Relaxed structures: Pm-3m PrMg(110) on Fd-3m CoAl2O4(110)

2 cells of PrMg(110) on 1 of CoAl2O4(110), with [1-10] along [1-10]; the film is strained by +3.2% and +3.2% in the plane and −1.9% along its normal. The learned potential PET-MAD placed the film on the substrate, for up to three pairs of terminations. DFT then relaxed up to 6 Å on each side of the interface, with the rest of the substrate held and the rest of the film rigid, and the same atoms of each slab alone.

The interface (28 Al, 14 Co, 10 Mg, 56 O and 10 Pr atoms), relaxed in r2SCAN+rVV10:
118
Lattice="5.7049 0 0 0 8.0679 0 0 0 46.08" pbc="T T F"
O 2.859 3.457 6.786
Al 2.854 5.051 7.312
O 2.854 6.868 7.266
Co 2.853 2.072 8.09
O 1.371 0.87 8.537
O 4.334 0.868 8.539
O 1.527 5.236 8.541
O 4.176 5.238 8.544
Al 1.568 7.185 8.608
Al 4.139 7.184 8.611
Co 5.703 4.154 8.673
O 0.001 7.143 9.598
Al 0 1.057 9.737
O 2.852 6.906 9.888
O 0 2.91 10.043
O 2.853 3.168 10.042
Al 2.852 5.024 10.006
O 1.244 1.122 11.323
O 4.46 1.121 11.322
Al 1.44 2.994 11.315
Al 4.265 2.995 11.315
O 1.56 4.929 11.35
Co 0 6.098 11.311
Co 2.852 0.091 11.39
O 4.144 4.93 11.35
O 0 2.91 12.584
O 2.852 3.141 12.584
Al 0 1.008 12.748
Al 2.852 5.042 12.748
O 2.852 6.944 12.911
O 0 7.175 12.911
O 1.263 0.893 14.174
O 4.442 0.893 14.174
Co 2.852 2.017 14.174
Co 0 4.034 14.174
O 1.59 5.158 14.174
O 4.115 5.158 14.174
Al 1.426 7.059 14.174
Al 4.279 7.059 14.174
O 2.852 6.944 15.437
O 0 7.175 15.437
Al 0 1.008 15.6
Al 2.852 5.042 15.6
O 0 2.91 15.764
O 2.852 3.141 15.764
Co 2.852 0 17.026
O 1.263 1.124 17.026
O 4.442 1.124 17.026
Al 1.426 3.025 17.026
Al 4.279 3.025 17.026
O 1.59 4.927 17.026
O 4.115 4.927 17.026
Co 0 6.051 17.026
O 0 2.91 18.289
O 2.852 3.141 18.289
Al 0 1.008 18.452
Al 2.852 5.042 18.452
O 2.852 6.944 18.616
O 0 7.175 18.616
O 1.263 0.893 19.879
O 4.442 0.893 19.879
Co 2.852 2.017 19.879
Co 0 4.034 19.879
O 1.59 5.158 19.879
O 4.115 5.158 19.879
Al 1.426 7.059 19.879
Al 4.279 7.059 19.879
O 2.852 6.944 21.142
O 0 7.175 21.142
Al 0 1.008 21.305
Al 2.852 5.042 21.305
O 0 2.91 21.468
O 2.852 3.141 21.468
Co 2.842 0.076 22.654
O 4.45 1.131 22.727
O 1.585 4.93 22.71
O 4.129 4.933 22.704
Co 0.008 6.064 22.738
O 1.24 1.138 22.757
Al 1.421 3.029 22.762
Al 4.275 3.023 22.754
O 5.685 2.929 24.036
O 2.854 3.155 24.032
Al 2.875 5.038 24.081
Al 5.672 1.068 24.204
O 2.828 6.955 24.196
O 0.005 7.202 24.366
Al 4.189 7.131 25.433
O 4.337 0.879 25.518
O 1.589 5.198 25.489
O 4.172 5.275 25.5
Al 1.492 7.119 25.464
O 1.252 0.883 25.619
Co 0.051 4.024 25.727
Co 2.709 2.094 25.851
O 2.853 6.962 26.748
Al 2.858 4.972 26.808
O 3.851 3.328 27.05
Pr 5.481 1.468 27.517
Pr 5.5 5.083 28.519
Mg 2.6 7.454 28.62
Mg 2.641 2.965 28.671
Mg 5.239 7.412 30.903
Mg 5.25 3.012 31.051
Pr 2.453 5.193 31.164
Pr 2.395 1.145 31.29
Pr 5.239 1.155 33.903
Mg 2.386 3.172 33.903
Pr 5.239 5.189 33.903
Mg 2.386 7.206 33.903
Pr 2.392 1.155 36.664
Mg 5.245 3.171 36.682
Pr 2.392 5.189 36.664
Mg 5.245 7.205 36.682
Pr 5.245 1.151 39.336
Pr 5.245 5.185 39.336
Mg 2.392 3.169 39.358
Mg 2.392 7.203 39.358

The strained slab of Pm-3m PrMg(110) alone (10 Mg and 10 Pr atoms), relaxed in r2SCAN+rVV10:
20
Lattice="5.7049 0 0 0 8.0679 0 0 0 24" pbc="T T F"
Mg 2.154 3.209 6.505
Mg 2.155 7.242 6.505
Pr 5.007 1.191 6.71
Pr 5.007 5.225 6.709
Pr 2.15 1.192 9.219
Pr 2.15 5.226 9.219
Mg 5 3.21 9.32
Mg 5.001 7.243 9.32
Pr 5.009 1.194 12.005
Mg 2.157 3.211 12.005
Pr 5.009 5.228 12.005
Mg 2.157 7.245 12.005
Pr 2.163 1.194 14.766
Mg 5.016 3.21 14.784
Pr 2.163 5.229 14.766
Mg 5.016 7.244 14.784
Pr 5.015 1.19 17.438
Pr 5.015 5.224 17.438
Mg 2.163 3.208 17.459
Mg 2.163 7.242 17.459
